Relaxed structures: Fm-3m Pt(111) on P42/nmc HfO2(001)

9 cells of Pt(111) on 5 of HfO2(001), with [1-21] along [110]; the film is strained by +4.6% and +0.6% in the plane and −3.1% along its normal. The learned potential PET-MAD placed the film on the substrate, for up to three pairs of terminations. DFT then relaxed up to 6 Å on each side of the interface, with the rest of the substrate held and the rest of the film rigid, and the same atoms of each slab alone.

The interface (Hf35O70Pt54), relaxed in r2SCAN+rVV10:
159
Lattice="3.5642 3.5642 0 -10.6927 7.1284 0 0 0 44.8" pbc="T T F"
O -1.809 3.572 7.189
O 1.755 3.572 7.189
O -8.937 7.136 7.189
O -5.373 7.136 7.189
O -1.809 7.136 7.189
Hf -1.805 1.789 8.133
Hf 1.76 1.789 8.133
Hf -5.369 5.354 8.133
Hf -1.805 5.354 8.133
Hf -5.369 8.918 8.133
O -0.022 1.791 9.067
O -7.15 5.355 9.067
O -3.586 5.355 9.067
O -0.022 5.355 9.067
O -7.15 8.92 9.067
O -1.803 3.571 9.798
O 1.761 3.571 9.798
O -8.932 7.135 9.798
O -5.367 7.135 9.798
O -1.803 7.135 9.798
Hf -3.588 3.565 10.771
Hf -0.024 3.565 10.771
Hf 3.541 3.565 10.771
Hf -7.152 7.129 10.771
Hf -3.588 7.129 10.771
O -0.004 1.783 11.77
O -7.133 5.347 11.77
O -3.569 5.347 11.77
O -0.004 5.347 11.77
O -7.133 8.911 11.77
O -5.345 3.565 12.368
O -1.78 3.564 12.368
O 1.784 3.564 12.368
O -8.909 7.129 12.368
O -5.345 7.129 12.368
Hf -1.782 1.782 13.381
Hf 1.782 1.782 13.381
Hf -5.346 5.346 13.381
Hf -1.782 5.346 13.381
Hf -5.346 8.911 13.381
O 0 1.782 14.42
O -7.128 5.346 14.42
O -3.564 5.346 14.42
O 0 5.346 14.42
O -7.128 8.911 14.42
O -5.346 3.564 14.919
O -1.782 3.564 14.919
O 1.782 3.564 14.919
O -8.911 7.129 14.919
O -5.346 7.128 14.919
Hf 0 0 15.957
Hf -3.564 3.564 15.957
Hf 0 3.564 15.957
Hf -7.128 7.128 15.957
Hf -3.564 7.128 15.957
O 0 1.782 16.996
O -7.128 5.346 16.996
O -3.564 5.346 16.996
O 0 5.346 16.996
O -7.128 8.911 16.996
O -5.346 3.564 17.495
O -1.782 3.564 17.495
O 1.782 3.564 17.495
O -8.911 7.129 17.495
O -5.346 7.128 17.495
Hf -1.782 1.782 18.534
Hf 1.782 1.782 18.534
Hf -5.346 5.346 18.534
Hf -1.782 5.346 18.534
Hf -5.346 8.911 18.534
O -0.007 5.41 19.533
O -7.121 5.455 19.538
O -7.12 9.039 19.532
O -0.003 1.768 19.563
O -3.564 5.347 19.564
O -1.771 3.551 20.109
O -8.879 7.213 20.053
O -5.394 3.619 20.18
O 1.729 3.616 20.19
O -5.344 7.183 20.151
Hf -10.644 7.165 21.046
Hf -3.549 3.512 21.084
Hf -7.155 7.042 21.132
Hf -0.039 3.562 21.213
Hf -3.585 7.027 21.213
O -0.469 5.373 22.035
O -3.596 5.225 22.136
O -7.394 5.287 22.08
O -7.234 8.938 22.084
O -0.031 1.755 22.152
O -8.971 7.127 22.619
O -5.479 6.994 22.834
O -1.862 3.378 22.856
O 1.492 3.661 22.91
O -2.198 7.169 23.023
Hf 1.743 1.784 23.609
Hf -5.497 8.883 23.573
Hf -1.903 5.272 23.678
Hf -5.553 5.321 24.034
Hf -1.722 1.738 24.054
O 0.168 1.107 24.609
O -3.651 4.981 24.64
O -0.129 5.479 24.578
O -7.459 5.804 24.623
O -7.22 8.828 24.608
Pt 0.619 0.932 26.62
Pt -1.336 2.868 26.57
Pt 1.478 3.672 26.584
Pt -5.99 4.069 26.614
Pt -3.31 4.849 26.643
Pt -0.545 5.554 26.601
Pt -8.021 5.944 26.619
Pt -5.214 6.828 26.6
Pt -7.287 8.744 26.655
Pt 1.862 2.023 28.84
Pt -2.911 3.223 28.845
Pt -2.071 5.955 28.825
Pt -9.581 6.413 28.779
Pt -0.93 1.248 28.88
Pt -0.114 3.998 28.871
Pt -4.864 5.213 28.892
Pt -6.832 7.202 28.856
Pt -4.046 7.976 28.885
Pt 0.286 2.402 31.038
Pt 3.05 3.175 31.024
Pt -4.507 3.572 31.048
Pt -1.729 4.364 31.044
Pt -6.455 5.601 31.05
Pt -3.675 6.37 31.037
Pt -8.461 7.536 31.037
Pt -5.676 8.362 31.035
Pt 1.062 5.181 31.052
Pt 0.636 0.791 33.205
Pt -1.344 2.771 33.205
Pt 1.429 3.563 33.205
Pt -3.324 4.752 33.205
Pt -0.552 5.544 33.205
Pt -8.076 5.94 33.205
Pt -5.304 6.732 33.205
Pt -2.532 7.524 33.205
Pt -7.284 8.712 33.205
Pt -0.96 1.174 35.379
Pt 1.812 1.966 35.379
Pt -2.94 3.154 35.379
Pt -0.168 3.946 35.379
Pt -4.92 5.134 35.379
Pt -2.148 5.926 35.379
Pt -6.9 7.114 35.379
Pt -4.128 7.907 35.379
Pt -6.108 9.887 35.379
Pt 0.218 2.35 37.594
Pt 2.99 3.142 37.594
Pt -4.534 3.538 37.594
Pt -1.762 4.33 37.594
Pt 1.01 5.122 37.594
Pt -6.514 5.518 37.594
Pt -3.742 6.31 37.594
Pt -8.494 7.498 37.594
Pt -5.722 8.29 37.594

The strained slab of Fm-3m Pt(111) alone (Pt54), relaxed in r2SCAN+rVV10:
54
Lattice="3.5642 3.5642 0 -10.6927 7.1284 0 0 0 24" pbc="T T F"
Pt 0.756 0.859 6.554
Pt -1.222 2.84 6.554
Pt 1.55 3.632 6.554
Pt -5.973 4.03 6.554
Pt -3.204 4.818 6.554
Pt -0.433 5.609 6.553
Pt -7.956 6.008 6.554
Pt -5.181 6.801 6.555
Pt -7.164 8.779 6.554
Pt -0.858 1.231 8.766
Pt 1.915 2.023 8.766
Pt -2.838 3.21 8.765
Pt -0.066 4.002 8.767
Pt -4.816 5.192 8.767
Pt -2.046 5.983 8.765
Pt -9.57 6.379 8.766
Pt -6.797 7.172 8.766
Pt -4.024 7.965 8.766
Pt 0.309 2.398 10.929
Pt 3.081 3.19 10.929
Pt -4.443 3.586 10.929
Pt -1.672 4.378 10.929
Pt 1.101 5.17 10.929
Pt -6.423 5.567 10.93
Pt -3.651 6.359 10.929
Pt -8.403 7.546 10.929
Pt -5.631 8.339 10.929
Pt 0.684 0.797 13.088
Pt -1.296 2.777 13.088
Pt 1.476 3.57 13.088
Pt -3.276 4.758 13.088
Pt -0.504 5.55 13.088
Pt -8.029 5.946 13.088
Pt -5.256 6.738 13.088
Pt -2.484 7.53 13.088
Pt -7.237 8.718 13.088
Pt -0.912 1.18 15.263
Pt 1.86 1.972 15.263
Pt -2.893 3.16 15.263
Pt -0.12 3.952 15.263
Pt -4.873 5.14 15.263
Pt -2.1 5.932 15.263
Pt -6.853 7.12 15.263
Pt -4.081 7.912 15.263
Pt -6.061 9.893 15.263
Pt 0.266 2.356 17.477
Pt 3.038 3.148 17.477
Pt -4.487 3.544 17.477
Pt -1.715 4.336 17.477
Pt 1.058 5.128 17.477
Pt -6.467 5.524 17.477
Pt -3.695 6.316 17.477
Pt -8.447 7.504 17.477
Pt -5.675 8.296 17.477
